Relaxed surfaces of ZnHf6N3 (P21/m)

Miller indices refer to the conventional cell with roughly a = 10.0 Å, b = 3.2 Å, c = 10.2 Å, beta = 108.2°. A slab's termination, or an adsorbate's site, needn't be the most stable one. Unless it was free, the lattice is the bulk crystal's, which may come from another functional.

A (012) slab (48 Hf, 24 N and 8 Zn atoms), relaxed in r2SCAN+rVV10:
80
Lattice="9.9306 0 0 -3.168 11.4805 0 0 0 25.1294" pbc="T T F"
Hf 2.048 6.133 7.617
Hf 2.084 9.358 7.747
Hf 3.465 3.512 7.886
Hf 5.111 0.905 7.972
N 2.939 1.435 8.13
N 1.301 4.168 8.061
Zn -0.035 7.79 8.233
N 3.363 7.701 8.342
N 3.384 10.863 8.579
Hf 0.864 2.18 8.721
Hf -0.47 10.886 8.721
Hf -0.735 4.987 8.79
Hf 7.368 7.767 8.815
Zn 6.806 10.636 8.889
N 8.607 2.922 9.101
N 7 5.712 9.077
Hf 4.657 6.088 9.274
Hf 4.547 9.176 9.385
Hf 6.463 3.548 9.48
Hf 7.916 0.858 9.58
Hf 2.059 4.468 10.243
Hf 2.084 7.589 10.295
Hf 3.637 1.852 10.392
Hf 2.085 10.704 10.489
N 1.329 2.408 10.768
N -0.157 11.142 10.832
N 3.344 5.946 11.151
Hf 0.837 0.348 11.304
Hf -0.812 3.246 11.299
Zn -0.049 6.021 11.261
Hf 7.225 5.988 11.26
Hf -0.513 9.034 11.283
Zn 6.778 8.999 11.277
N 3.418 9.07 11.285
N 8.595 1.139 11.706
N 6.926 3.887 11.695
Hf 4.669 4.317 11.981
Hf 6.41 1.751 12.144
Hf 4.594 7.424 12.108
Hf 4.711 10.548 12.257
Hf 2.052 2.698 12.873
Hf 3.521 0.014 12.985
Hf 2.168 5.821 13.021
Hf 2.094 8.928 13.148
N 1.336 0.626 13.424
N -0.163 9.358 13.434
Hf 9.093 1.417 13.825
N 3.345 4.175 13.844
Hf 7.275 4.212 13.846
Hf -2.356 9.999 13.831
Zn -0.016 4.246 13.852
Zn 6.812 7.224 13.869
Hf -0.462 7.257 13.87
N 3.419 7.299 13.979
N 6.919 2.103 14.297
N 5.433 10.837 14.361
Hf 4.678 2.541 14.64
Hf 3.126 11.393 14.737
Hf 4.679 5.656 14.834
Hf 4.704 8.777 14.887
Hf 2.015 0.907 15.549
Hf 0.3 9.697 15.649
Hf 2.216 4.069 15.744
Hf 2.106 7.157 15.856
N -1.845 10.323 16.028
N -0.238 7.533 16.052
Zn -0.043 2.609 16.24
Hf -0.605 5.478 16.314
Hf 7.498 8.258 16.339
Hf 7.233 2.359 16.408
Hf 5.899 11.065 16.408
N 3.379 2.382 16.55
N 3.4 5.545 16.787
Zn 6.798 5.455 16.896
N 6.992 0.329 17
N 5.462 9.077 17.068
Hf 4.82 0.86 17.157
Hf 3.297 9.733 17.243
Hf 4.679 3.887 17.383
Hf 4.715 7.112 17.512

A (20-1) slab (36 Hf, 18 N and 6 Zn atoms), relaxed in r2SCAN+rVV10:
60
Lattice="3.1827 0 0 0 19.4438 0 0 0 28.2598" pbc="T T F"
Zn 2.387 3.562 7.462
Hf 0.796 11.968 7.678
Hf 2.387 14.739 7.989
Hf 0.796 1.103 8.089
N 2.387 19.08 8.053
Hf 0.796 8.843 8.336
Hf 0.796 5.819 8.433
N 2.387 7.302 8.352
Hf 0.796 17.516 8.404
N 2.387 12.703 8.941
N 0.796 15.436 9.326
Hf 2.387 3.012 10.089
Hf 2.387 10.732 10.063
N 0.796 1.475 10.189
Hf 0.796 13.426 10.307
Hf 2.387 19.229 10.439
N 0.796 9.224 10.539
Hf 2.387 7.68 10.806
Hf 2.387 16.082 10.814
Zn 0.796 5.36 11.042
Hf 0.796 1.555 12.421
Zn 2.387 12.25 12.378
Hf 0.796 9.833 12.79
Hf 0.796 17.755 12.862
Hf 2.387 4.175 13.01
N 2.387 8.337 13.075
Hf 0.796 14.675 13.229
N 2.387 16.128 13.168
Hf 0.796 6.832 13.484
N 2.387 2.152 13.885
N 0.796 4.816 14.375
Hf 2.387 0.136 14.776
Hf 2.387 11.737 15.031
N 0.796 10.284 15.092
N 0.796 18.075 15.185
Hf 0.796 2.793 15.25
Hf 2.387 8.657 15.397
Hf 2.387 16.579 15.47
Hf 2.387 5.413 15.839
Zn 0.796 14.162 15.882
Zn 2.387 1.608 17.218
Hf 0.796 10.33 17.446
Hf 0.796 18.732 17.454
N 2.387 17.187 17.721
Hf 0.796 7.183 17.821
Hf 2.387 12.985 17.952
N 2.387 5.493 18.07
Hf 0.796 3.956 18.171
Hf 0.796 15.68 18.197
N 2.387 10.976 18.934
N 0.796 13.708 19.319
Hf 2.387 1.149 19.827
Hf 2.387 8.896 19.856
Hf 2.387 17.569 19.924
N 0.796 19.11 19.908
Hf 2.387 5.865 20.171
N 0.796 7.331 20.207
Hf 0.796 11.673 20.271
Hf 2.387 14.444 20.582
Zn 0.796 3.406 20.797

A (100) slab (24 Hf, 12 N and 4 Zn atoms), relaxed in r2SCAN+rVV10:
40
Lattice="3.1827 0 0 0 10.0658 0 0 0 33.037" pbc="T T F"
Hf 0.796 8.516 7.771
Zn 0.796 3.23 8.12
N 2.387 7.184 8.428
Hf 2.387 0.887 8.595
Hf 0.796 5.977 9.401
N 0.796 9.737 9.489
Hf 2.387 3.453 10.402
Hf 2.387 8.451 10.472
Hf 0.796 0.924 11.326
N 0.796 4.724 11.272
Hf 2.387 5.986 12.237
N 2.387 2.213 12.255
Hf 0.796 3.448 13.092
Hf 0.796 8.455 13.32
Hf 2.387 0.905 14.075
N 2.387 7.156 14.307
Hf 0.796 5.906 15.045
N 0.796 9.861 15.19
Zn 2.387 3.333 15.452
Hf 2.387 8.655 16.123
Hf 0.796 1.411 16.914
Zn 0.796 6.733 17.585
N 2.387 0.205 17.846
Hf 2.387 4.16 17.992
N 0.796 2.91 18.73
Hf 0.796 9.161 18.962
Hf 2.387 1.61 19.717
Hf 2.387 6.617 19.945
Hf 0.796 4.08 20.8
N 0.796 7.853 20.782
Hf 2.387 9.142 21.71
N 2.387 5.342 21.765
Hf 0.796 1.615 22.565
Hf 0.796 6.613 22.635
N 2.387 0.329 23.548
Hf 2.387 4.088 23.636
Hf 0.796 9.179 24.442
N 0.796 2.882 24.609
Zn 2.387 6.835 24.917
Hf 2.387 1.55 25.266

A (001) slab (24 Hf, 12 N and 4 Zn atoms), relaxed in r2SCAN+rVV10:
40
Lattice="3.1827 0 0 0 9.9306 0 0 0 33.2034" pbc="T T F"
Hf 0.796 7.842 7.557
N 2.387 6.561 8.163
Zn 2.387 0.04 8.367
Hf 2.387 2.683 8.492
Hf 0.796 5.272 9.093
N 0.796 3.023 9.861
Hf 2.387 7.842 10.157
Hf 0.796 0.792 10.659
Hf 2.387 3.69 11.318
N 0.796 8.547 11.575
N 2.387 1.347 12.064
Hf 0.796 6.352 12.331
Hf 2.387 9.082 13.029
Hf 0.796 2.038 13.436
N 2.387 6.929 13.877
Hf 2.387 4.657 14.358
N 0.796 3.35 15.245
Hf 0.796 7.239 15.307
Zn 0.796 9.892 15.303
Hf 2.387 2.137 16.143
Hf 0.796 4.626 17.06
Zn 2.387 6.801 17.901
Hf 2.387 9.454 17.896
N 2.387 3.412 17.958
Hf 0.796 2.106 18.845
N 0.796 9.764 19.326
Hf 2.387 4.725 19.767
Hf 0.796 7.611 20.174
Hf 2.387 0.411 20.872
N 0.796 5.416 21.14
N 2.387 8.146 21.628
Hf 0.796 3.072 21.885
Hf 2.387 5.971 22.544
Hf 0.796 8.852 23.046
N 2.387 3.74 23.343
Hf 2.387 1.491 24.11
Hf 0.796 4.08 24.712
Zn 0.796 6.722 24.836
N 0.796 0.202 25.041
Hf 2.387 8.851 25.646

A (113) slab (60 Hf, 30 N and 10 Zn atoms), relaxed in r2SCAN+rVV10:
100
Lattice="10.4282 0 0 -0.1028 13.8735 0 0 0 25.5745" pbc="T T F"
Hf 6.123 11.797 7.651
Zn 1.031 0.127 8.032
N 6.81 9.885 8.154
N 4.562 1.884 8.292
Hf 3.694 13.817 8.344
Hf 6.628 0.867 8.476
N 3.432 4.815 8.535
Hf 9.742 2.151 8.632
Hf 2.522 2.911 8.598
Hf 5.576 3.78 8.643
N 0.406 4.013 8.685
Hf 4.563 6.585 8.712
Hf 7.588 7.919 8.763
Hf 8.841 5.018 8.891
N 9.753 7.037 8.929
Hf 1.394 5.94 9.022
N 7.331 12.763 8.994
Hf 0.135 8.997 9.237
Zn 2.68 8.516 9.413
Hf 5.154 9.686 9.582
Zn 0.185 12.001 9.605
Hf 8.083 10.795 9.671
N 5.865 7.659 10.108
Hf 2.696 11.493 10.366
Hf 5.599 12.601 10.507
N 3.506 13.508 10.473
Hf 8.659 13.711 10.517
Hf 1.541 0.647 10.633
Hf 4.672 1.654 10.685
N 2.488 2.641 10.695
N 9.92 1.803 10.756
Hf 7.769 2.766 10.787
Hf 3.66 4.53 10.818
Hf 6.62 5.681 10.878
Hf 0.457 3.813 10.982
N 8.77 4.815 11.071
N 6.407 10.589 11.119
Hf 9.537 6.869 11.178
Hf 4.218 7.462 11.634
Zn 1.665 6.289 11.735
Hf 7.047 8.61 11.752
Zn 9.616 9.77 11.835
N 4.898 5.483 12.345
Hf 1.723 9.232 12.354
N 2.49 11.253 12.484
Hf 4.661 10.395 12.563
Hf 0.435 12.326 12.638
Hf 7.642 11.542 12.665
Hf 3.514 13.291 12.712
N 1.505 0.43 12.797
N 8.821 13.443 12.777
Hf 6.812 0.582 12.862
Hf 9.89 1.548 12.937
Hf 2.683 2.331 12.909
Hf 5.665 3.479 13.012
N 7.835 2.62 13.091
Hf 8.603 4.642 13.22
N 5.428 8.391 13.229
Zn 0.709 4.104 13.739
Hf 3.279 5.264 13.823
Zn 8.66 7.584 13.839
Hf 6.107 6.412 13.941
Hf 0.788 7.005 14.396
N 3.919 3.285 14.456
N 1.555 9.058 14.503
Hf 9.869 10.061 14.593
Hf 3.705 8.192 14.697
Hf 6.666 9.343 14.756
Hf 2.557 11.108 14.787
N 0.405 12.07 14.819
N 7.838 11.232 14.879
Hf 5.654 12.22 14.889
Hf 8.785 13.227 14.941
Hf 1.666 0.163 15.058
N 6.819 0.366 15.101
Hf 4.726 1.272 15.068
Hf 7.629 2.38 15.209
N 4.46 6.215 15.466
Hf 2.242 3.078 15.903
Zn 10.141 1.873 15.97
Hf 5.172 4.187 15.992
Zn 7.645 5.358 16.161
Hf 10.191 4.876 16.337
N 2.995 1.11 16.58
N 0.572 6.837 16.645
Hf 8.931 7.933 16.553
Hf 1.485 8.855 16.683
Hf 2.737 5.954 16.811
Hf 5.762 7.289 16.863
N 9.919 9.86 16.89
Hf 4.75 10.094 16.932
Hf 0.584 11.722 16.942
N 6.893 9.059 17.039
Hf 7.803 10.962 16.977
Hf 3.698 13.006 17.098
Hf 6.632 0.056 17.23
N 5.763 11.99 17.283
N 3.515 3.989 17.421
Zn 9.294 13.747 17.542
Hf 4.203 2.076 17.924

A (212) slab (60 Hf, 30 N and 10 Zn atoms), relaxed in r2SCAN+rVV10:
100
Lattice="11.7955 0 0 0.7679 11.8848 0 0 0 26.3357" pbc="T T F"
N 10.919 9.064 7.664
N 7.036 4.74 8.009
Hf 5.819 3.097 8.117
Hf 8.07 6.519 8.135
N 7.442 1.841 8.437
Zn 6.364 9.048 8.358
Hf 9.112 9.538 8.505
Hf 6.161 0.091 8.585
Hf 11.261 7.272 8.626
Hf 8.769 3.643 8.76
Hf 12.02 10.281 8.883
Hf 9.156 0.651 9.156
N 1.386 6.224 9.335
Hf 11.93 4.386 9.448
Hf 2.405 8.117 9.47
Zn 2.832 11.099 9.484
N 9.27 7.649 9.588
Hf 0.412 1.404 9.713
N 1.881 3.096 9.748
N 4.994 3.434 10.034
Hf 3.126 4.917 9.978
Hf 3.683 1.679 10.142
Zn 4.814 7.308 10.116
N 10.178 10.57 10.133
Hf 6.492 5.075 10.19
N 5.521 0.225 10.591
Hf 7.382 7.983 10.729
Hf 5.141 10.282 10.66
Hf 6.953 2.05 10.779
Hf 9.542 5.753 10.801
Hf 10.327 8.709 11.249
Hf 8.216 10.939 11.241
Hf 10.135 2.762 11.419
Hf 0.725 6.531 11.495
Zn 1.227 9.518 11.549
N 11.447 4.626 11.57
N 7.569 6.07 11.832
Hf 11.287 11.61 11.779
N 0.195 1.443 11.885
Hf 1.502 3.279 12.028
N 3.275 1.764 12.27
Hf 2.749 11.881 12.308
Hf 4.733 3.451 12.351
N 8.457 9.001 12.38
Zn 2.988 5.634 12.599
Hf 3.431 8.606 12.705
N 4.562 10.487 12.704
Hf 5.139 0.454 12.821
Hf 7.805 4.136 12.95
Hf 5.664 6.389 12.862
Hf 6.476 9.342 13.386
Hf 8.374 1.14 13.515
Hf 8.617 7.089 13.474
N 9.719 2.992 13.632
Hf 10.85 4.873 13.63
Zn 11.292 7.845 13.737
Hf 11.532 1.597 14.028
N 5.824 4.477 13.956
Hf 9.547 10.028 13.985
N 11.006 11.715 14.066
Hf 0.983 10.199 14.308
N 1.522 0.151 14.451
N 6.712 7.409 14.504
Hf 2.993 1.869 14.557
Zn 1.258 3.96 14.786
Hf 1.76 6.948 14.841
N 2.834 8.852 14.766
Hf 4.146 10.716 14.917
Hf 6.065 2.539 15.095
Hf 3.954 4.769 15.087
Hf 4.739 7.725 15.534
Hf 6.899 5.496 15.607
Hf 7.328 11.429 15.557
N 7.992 1.369 15.745
Hf 9.14 3.196 15.675
Hf 7.788 8.403 16.146
N 4.103 2.908 16.203
Zn 9.466 6.171 16.219
Hf 10.598 11.799 16.193
N 9.287 10.045 16.302
Hf 11.154 8.561 16.358
Hf 1.306 0.19 16.622
N 12.4 10.382 16.588
N 5.011 5.83 16.748
Zn 11.449 2.38 16.852
Hf 11.876 5.362 16.866
Hf 2.351 9.092 16.887
N 1.099 7.254 17
Hf 4.357 0.942 17.179
Hf 2.26 3.197 17.452
Hf 5.512 9.835 17.575
Hf 3.02 6.207 17.71
Hf 7.352 1.503 17.75
Hf 5.169 3.94 17.83
N 6.838 11.637 17.899
Zn 7.917 4.43 17.978
Hf 6.211 6.959 18.201
Hf 8.461 10.381 18.219
N 7.245 8.739 18.327
N 3.362 4.414 18.672

A (21-3) slab (60 Hf, 30 N and 10 Zn atoms), relaxed in r2SCAN+rVV10:
100
Lattice="11.7955 0 0 3.976 11.4603 0 0 0 26.5954" pbc="T T F"
Hf 5.005 2.893 7.727
Zn 14.388 9.599 8.058
N 4.711 4.894 8.173
Hf 6.97 0.707 8.321
Hf 10.424 1.092 8.474
Hf 3.901 6.786 8.474
N 9.865 10.153 8.451
Hf 11.688 9.024 8.603
Hf 8.125 11.38 8.719
N 10.682 7.119 8.829
N 6.778 2.797 8.905
N 10.07 3.111 8.888
Hf 12.686 6.182 9.031
Hf 8.834 8.295 9.084
Hf 9.664 5.211 9.344
Hf 4.887 10.427 9.312
Hf 6.423 4.845 9.56
N 12.122 1.01 9.704
Zn 6.104 7.735 9.699
Hf 3.256 4.17 9.796
Zn 12.818 11.071 10.114
Hf 11.784 3.261 10.203
N 2.834 6.354 10.232
Hf 8.614 2.518 10.441
Hf 5.341 2.096 10.537
Hf 14.026 8.393 10.696
Hf 10.142 10.53 10.782
N 4.244 0.246 10.881
Hf 2.256 1.324 10.862
N 8.241 4.634 10.968
N 5.127 4.239 11.169
Hf 11.002 7.551 11.167
N 9.013 8.63 11.189
Hf 7.135 9.826 11.266
Hf 10.999 0.464 11.514
Hf 7.934 6.756 11.624
Hf 4.66 6.328 11.726
N 10.464 2.536 11.909
Hf 13.292 5.626 11.931
Zn 4.441 9.214 11.94
Hf 10.096 4.723 12.391
Zn 7.116 1.147 12.467
N 12.892 7.82 12.48
Hf 3.627 3.588 12.736
Hf 6.922 4.043 12.675
Hf 12.313 9.837 12.936
Hf 4.386 0.539 13.035
N 2.547 1.713 13.123
Hf 12.388 2.8 13.209
N 6.489 6.131 13.204
N 3.362 5.707 13.392
Hf 9.259 9.037 13.386
N 7.305 10.125 13.473
Hf 5.465 11.298 13.561
Hf 9.334 2.001 13.659
Hf 2.93 7.794 13.92
Hf 6.224 8.249 13.86
N 8.755 4.018 14.116
Zn 14.531 10.69 14.128
Hf 11.551 7.114 14.204
Zn 5.41 2.623 14.656
Hf 8.355 6.212 14.665
N 11.182 9.302 14.686
Hf 5.191 5.51 14.87
Hf 1.917 5.082 14.971
Hf 10.647 11.373 15.081
Hf 2.716 2.011 15.329
N 12.634 3.208 15.406
Hf 10.645 4.286 15.428
N 4.724 7.599 15.427
N 13.406 7.204 15.627
N 1.632 0.131 15.715
Hf 7.595 10.514 15.734
Hf 11.505 1.308 15.814
Hf 7.621 3.444 15.899
Hf 4.51 9.742 16.058
Hf 13.032 9.32 16.154
N 7.018 5.484 16.363
Hf 9.862 8.577 16.392
Zn 8.829 0.767 16.481
Hf 6.595 7.668 16.799
Zn 3.747 4.103 16.897
N 9.525 10.827 16.891
Hf 3.428 6.992 17.035
Hf 4.964 1.41 17.283
Hf 11.983 6.626 17.252
Hf 12.813 3.542 17.512
Hf 8.961 5.656 17.564
N 11.577 8.726 17.708
N 14.869 9.04 17.691
N 10.965 4.718 17.767
Hf 1.726 0.458 17.877
Hf 9.959 2.814 17.993
N 11.781 1.684 18.144
Hf 5.951 5.052 18.121
Hf 11.222 10.746 18.121
Hf 14.677 11.13 18.274
N 5.14 6.944 18.422
Zn 7.259 2.238 18.537
Hf 4.846 8.945 18.869

A (30-1) slab (48 Hf, 24 N and 8 Zn atoms), relaxed in r2SCAN+rVV10:
80
Lattice="3.1827 0 0 0 28.6661 0 0 0 29.8502" pbc="T T F"
Hf 0.796 1.217 7.656
N 2.387 28.421 7.897
Hf 0.796 26.971 8.518
Hf 2.387 24.189 8.622
Hf 0.796 21.423 8.846
Hf 2.387 3.372 9.156
Zn 0.796 5.799 9.49
N 0.796 1.936 9.637
N 0.796 25.136 9.809
N 2.387 22.392 9.945
Hf 0.796 18.523 10.101
Hf 2.387 0.39 10.204
Zn 2.387 13.295 10.15
N 2.387 17.026 10.425
Hf 0.796 15.591 10.789
Hf 0.796 11.078 11.136
Hf 0.796 23.365 11.145
Hf 2.387 26.058 11.147
N 2.387 9.617 11.264
Hf 2.387 20.693 11.432
Hf 0.796 2.598 11.746
Hf 2.387 5.342 11.725
Hf 0.796 8.11 11.741
N 0.796 19.305 12.191
Hf 2.387 17.843 12.753
Hf 0.796 28.117 12.828
Hf 2.387 13.196 12.89
N 2.387 3.526 13.022
N 0.796 6.237 12.99
N 0.796 11.712 13.209
Zn 2.387 22.625 13.394
N 2.387 26.585 13.432
Zn 0.796 15.616 13.453
Hf 2.387 10.099 13.613
Hf 0.796 25.169 13.772
Hf 0.796 4.402 14.227
Hf 2.387 1.672 14.306
Hf 0.796 20.321 14.272
Hf 2.387 7.082 14.374
N 2.387 18.895 14.846
N 0.796 0.265 15.004
Hf 0.796 12.078 15.476
Hf 0.796 17.488 15.544
Hf 2.387 14.758 15.623
Hf 2.387 27.505 15.578
Hf 2.387 22.657 16.078
Hf 0.796 9.061 16.237
Zn 2.387 3.544 16.398
N 0.796 21.241 16.418
Zn 0.796 25.202 16.456
N 2.387 7.448 16.641
N 0.796 15.634 16.828
N 2.387 12.923 16.86
Hf 0.796 5.964 16.96
Hf 2.387 19.709 17.023
Hf 0.796 1.317 17.098
N 2.387 28.521 17.659
Hf 2.387 11.05 18.109
Hf 0.796 13.818 18.125
Hf 2.387 16.562 18.104
Hf 0.796 27.133 18.418
N 0.796 9.543 18.587
Hf 2.387 8.082 18.714
Hf 0.796 21.768 18.703
Hf 2.387 24.461 18.705
Hf 2.387 3.569 19.062
N 0.796 2.134 19.425
Hf 0.796 18.77 19.646
Hf 2.387 0.637 19.749
Zn 0.796 5.865 19.7
N 0.796 25.434 19.906
N 2.387 22.69 20.041
N 2.387 17.224 20.214
Zn 2.387 13.361 20.36
Hf 0.796 15.788 20.695
Hf 2.387 26.403 21.005
Hf 0.796 23.637 21.229
Hf 2.387 20.855 21.332
N 0.796 19.405 21.954
Hf 2.387 17.943 22.195

A (31-2) slab (60 Hf, 30 N and 10 Zn atoms), relaxed in r2SCAN+rVV10:
100
Lattice="11.9096 0 0 -4.1649 11.393 0 0 0 25.6138" pbc="T T F"
Hf -2.904 9.508 7.748
Hf 10.975 0.316 7.807
N 5.497 3.631 7.868
N -1.832 7.611 7.934
Zn 0.938 11.386 8.049
Hf 8.229 6.422 8.132
Hf 0.036 8.694 8.194
Hf 6.086 8.743 8.173
Hf 3.855 10.908 8.275
N 2.277 3.071 8.416
N 1.131 6.841 8.404
Hf 7.383 3.331 8.464
Hf -0.772 5.829 8.527
Zn 10.307 3.103 8.583
Hf 5.262 5.505 8.619
N 0.987 0.086 8.689
Hf 3.062 7.926 8.692
Hf 2.227 4.981 9.039
Hf 4.138 2.58 9.105
N 5.74 10.738 9.331
Hf 0.977 2.016 9.677
N 7.153 5.062 9.699
Hf -1.295 10.983 9.805
Zn 6.664 1.499 10.226
N 4.026 4.44 10.277
Hf -2.111 7.935 10.304
N -0.189 9.125 10.285
Hf 1.763 10.198 10.387
Hf 7.686 10.29 10.396
Hf 9.676 1.192 10.473
Hf 9.082 4.888 10.691
Hf 0.887 7.232 10.724
N 2.785 1.607 10.848
Zn 0.149 4.525 10.848
Hf 6.885 7.087 10.794
N 2.843 8.308 10.848
Hf 4.763 9.465 10.871
Hf 3.912 6.421 11.297
Hf 5.897 4.048 11.44
N -0.326 0.92 11.466
Hf 2.62 3.478 12.023
N 8.817 6.647 11.961
Hf 4.592 1.108 12.083
Hf 1.64 0.418 12.544
Zn 8.408 3.061 12.523
N 5.714 5.958 12.524
Hf -0.391 9.442 12.479
N 1.532 10.622 12.528
Hf 7.595 0.327 12.64
Hf -0.512 2.689 12.663
Hf -1.192 6.376 12.951
Hf 2.611 8.738 12.973
N 4.493 3.108 13.09
Zn 1.798 6.005 13.091
Hf 8.566 8.647 13.07
N 4.509 9.837 13.086
Hf 6.432 11.017 13.135
Hf 5.614 7.958 13.531
Hf 7.586 5.588 13.591
N 1.389 2.418 13.652
N -1.377 8.145 14.148
Hf 4.309 5.017 14.174
Hf 6.294 2.644 14.317
Hf 1.278 10.994 14.743
N 7.363 0.757 14.766
Hf 3.321 1.979 14.82
Zn 10.058 4.541 14.766
N 7.421 7.459 14.766
Hf 9.319 1.834 14.89
Hf 1.124 4.178 14.923
Hf 0.53 7.874 15.141
Hf -1.645 10.168 15.218
Hf 4.278 10.26 15.226
Hf 0.408 1.13 15.31
N 6.181 4.626 15.337
N 6.231 11.333 15.329
Zn 3.543 7.567 15.388
Hf 7.336 9.475 15.808
N 3.054 4.003 15.915
Hf 9.229 7.05 15.937
N 0.301 9.721 16.283
Hf 6.068 6.485 16.508
Hf 7.979 4.084 16.575
Hf 7.144 1.14 16.921
N -2.69 8.98 16.925
Hf 4.944 3.561 16.995
Zn -0.101 5.963 17.031
Hf -0.932 3.236 17.087
N 9.076 2.224 17.21
Hf 2.823 5.734 17.15
N 7.929 5.995 17.197
Hf 2.186 9.551 17.339
Hf 4.12 0.323 17.441
Hf 10.17 0.371 17.42
Hf 1.977 2.644 17.482
Zn 5.103 9.072 17.565
N 0.129 1.454 17.68
N 4.709 5.435 17.745
Hf -0.769 8.75 17.807
Hf -2.964 10.951 17.866

A (101) slab (24 Hf, 12 N and 4 Zn atoms), relaxed in r2SCAN+rVV10:
40
Lattice="3.1827 0 0 0 16.2129 0 0 0 26.4371" pbc="T T F"
Zn 2.387 1.983 7.589
Hf 2.387 15.514 7.867
Hf 0.796 13.096 8.72
N 0.796 8.831 8.952
Hf 2.387 4.189 9.167
Hf 2.387 7.375 9.154
Hf 2.387 10.431 9.188
N 0.796 15.318 9.335
Hf 0.796 1.383 9.872
N 2.387 12.566 10.211
N 0.796 3.623 10.472
Hf 2.387 14.857 10.853
N 2.387 0.94 11.337
Hf 0.796 5.772 11.311
N 2.387 7.346 11.335
Hf 0.796 8.868 11.307
Hf 0.796 11.967 11.547
Hf 2.387 3.19 12.057
Hf 0.796 0.68 12.883
Zn 0.796 14.122 13.134
Zn 2.387 10.114 13.303
Hf 2.387 7.343 13.554
Hf 0.796 4.833 14.38
Hf 2.387 12.269 14.89
N 0.796 0.677 15.103
Hf 2.387 2.251 15.126
N 0.796 7.083 15.1
Hf 2.387 15.368 15.13
Hf 0.796 9.379 15.584
N 2.387 4.4 15.965
N 0.796 11.67 16.226
Hf 2.387 6.64 16.565
N 2.387 8.918 17.102
Hf 0.796 13.805 17.249
Hf 0.796 0.648 17.283
Hf 0.796 3.834 17.27
N 2.387 15.405 17.485
Hf 2.387 11.14 17.717
Hf 0.796 8.722 18.57
Zn 0.796 6.04 18.848

A (21-2) slab (60 Hf, 30 N and 10 Zn atoms), relaxed in r2SCAN+rVV10:
100
Lattice="11.7055 0 0 -5.7373 10.3062 0 0 0 27.4539" pbc="T T F"
N 5.074 9.555 7.868
Hf 1.324 3.976 8.144
N 6.422 3.973 8.203
Hf -0.896 6.071 8.361
Zn 2.957 6.291 8.355
N -1.01 8.318 8.407
Hf 0.541 0.481 8.625
Hf -3.133 8.324 8.577
Hf 1.091 8.321 8.59
N 6.948 0.126 8.672
Hf -1.478 3.066 8.668
Hf 9.228 0.11 8.832
Hf 7.722 5.415 8.797
Hf 4.736 0.146 8.904
Hf 5.484 7.809 8.899
Hf 7.035 2.255 9.126
Hf 4.784 4.488 9.267
Zn 2.81 2.104 9.359
N -0.022 4.373 9.683
N 10.774 1.198 10.009
N -4.774 9.052 9.979
N 6.037 5.93 10.269
Zn 3.163 8.191 10.489
Hf 1.28 5.86 10.576
Hf -0.99 7.988 10.798
Hf 0.533 2.561 11.035
N -1.001 10.209 11.047
Hf 1.221 10.174 11.029
Hf -1.668 4.981 11.102
Hf -3.211 10.214 11.072
N 7.009 2.077 11.339
Hf 7.635 7.274 11.305
Hf 9.227 2.039 11.386
Hf 4.798 2.089 11.358
Hf 5.458 9.704 11.496
Hf 6.987 4.289 11.68
Zn 2.846 4.08 11.823
Hf 4.681 6.462 11.872
N -0.108 6.328 12.15
N 0.963 0.709 12.459
N -0.945 3.214 12.52
N 6.035 7.898 12.816
Hf 1.27 7.769 13.046
Zn 3.131 10.188 13.164
Hf -0.968 9.96 13.288
Hf 2.505 1.898 13.543
Hf 6.927 1.855 13.546
Hf 0.506 4.536 13.501
N 4.72 1.873 13.57
Hf -1.7 6.975 13.611
Hf -4.038 9.229 13.843
Hf 4.778 4.042 13.908
N 6.985 4.024 13.884
Hf 9.2 3.999 13.911
Hf -0.506 1.361 13.953
Hf 6.936 6.243 14.166
Zn 2.838 6.015 14.29
Hf 4.699 8.434 14.408
N -0.067 8.305 14.638
N 0.945 2.683 14.934
N -0.963 5.188 14.995
N 6.076 9.875 15.303
Zn 8.859 1.817 15.631
Hf 1.287 9.741 15.582
Hf 4.719 1.608 15.774
Hf 0.511 6.5 15.958
N 4.697 3.82 16.115
Hf 6.907 3.808 16.096
Hf 2.478 3.858 16.068
Hf -1.667 8.929 16.149
Hf 1.668 0.916 16.352
Hf -0.533 3.336 16.419
Hf -2.526 5.989 16.382
Hf 4.747 6.029 16.425
N 6.969 5.994 16.407
Hf 6.958 8.215 16.656
Hf 10.425 0.037 16.878
Zn 2.805 8.012 16.965
N -0.069 10.273 17.185
N 0.931 4.699 17.445
N -0.963 7.152 17.475
N 0.022 1.524 17.771
Zn 8.895 3.793 18.095
Hf 6.922 1.409 18.186
Hf 4.671 3.642 18.328
Hf 2.478 5.787 18.622
Hf 6.969 5.751 18.55
Hf 0.484 8.395 18.555
Hf 3.983 0.482 18.656
Hf 1.478 2.831 18.786
Hf -0.541 5.416 18.829
N 4.758 5.771 18.782
Hf -2.604 7.879 18.877
Hf 4.877 7.882 18.863
N 6.978 7.885 19.047
Zn 3.011 9.913 19.098
Hf -4.841 10.132 19.093
N 5.284 1.924 19.251
Hf 10.381 1.921 19.31
N 0.894 6.648 19.586

A (10-1) slab (24 Hf, 12 N and 4 Zn atoms), relaxed in r2SCAN+rVV10 with the first 16 atoms held:
40
Lattice="3.1827 0 0 0 11.7055 0 0 0 30.3176" pbc="T T F"
Hf 2.387 2.496 11.653
Hf 0.796 4.761 13.144
N 0.796 6.979 13.136
Hf 0.796 9.21 13.118
N 2.387 10.753 13.349
Hf 0.796 0.51 13.765
Zn 2.387 2.822 14.438
Hf 2.387 6.962 14.712
Hf 2.387 10.021 15.606
N 0.796 11.632 16.029
Hf 0.796 4.7 16.287
Hf 2.387 1.268 16.589
N 2.387 6.042 16.847
Hf 0.796 7.653 17.271
Hf 0.796 10.712 18.164
Zn 0.796 3.146 18.438
Hf 2.387 4.276 7.579
N 0.796 5.77 7.855
Hf 0.796 10.397 8.253
Hf 2.387 7.142 8.473
N 2.387 0.056 8.676
Hf 0.796 1.593 9.151
Hf 0.796 4.734 10.03
Zn 0.796 8.869 10.335
Hf 2.387 11.163 11.042
N 0.796 0.959 11.402
N 2.387 4.731 11.613
Hf 2.387 6.945 11.639
Hf 2.387 5.431 19.058
N 0.796 6.929 19.415
Hf 2.387 8.52 19.707
Hf 2.387 1.229 19.809
N 2.387 10.724 19.751
N 0.796 1.223 21.338
Hf 0.796 3.557 21.344
Hf 0.796 10.681 21.286
N 2.387 5.095 21.467
Hf 0.796 6.578 21.563
Zn 2.387 8.693 22.593
Hf 2.387 1.286 22.757
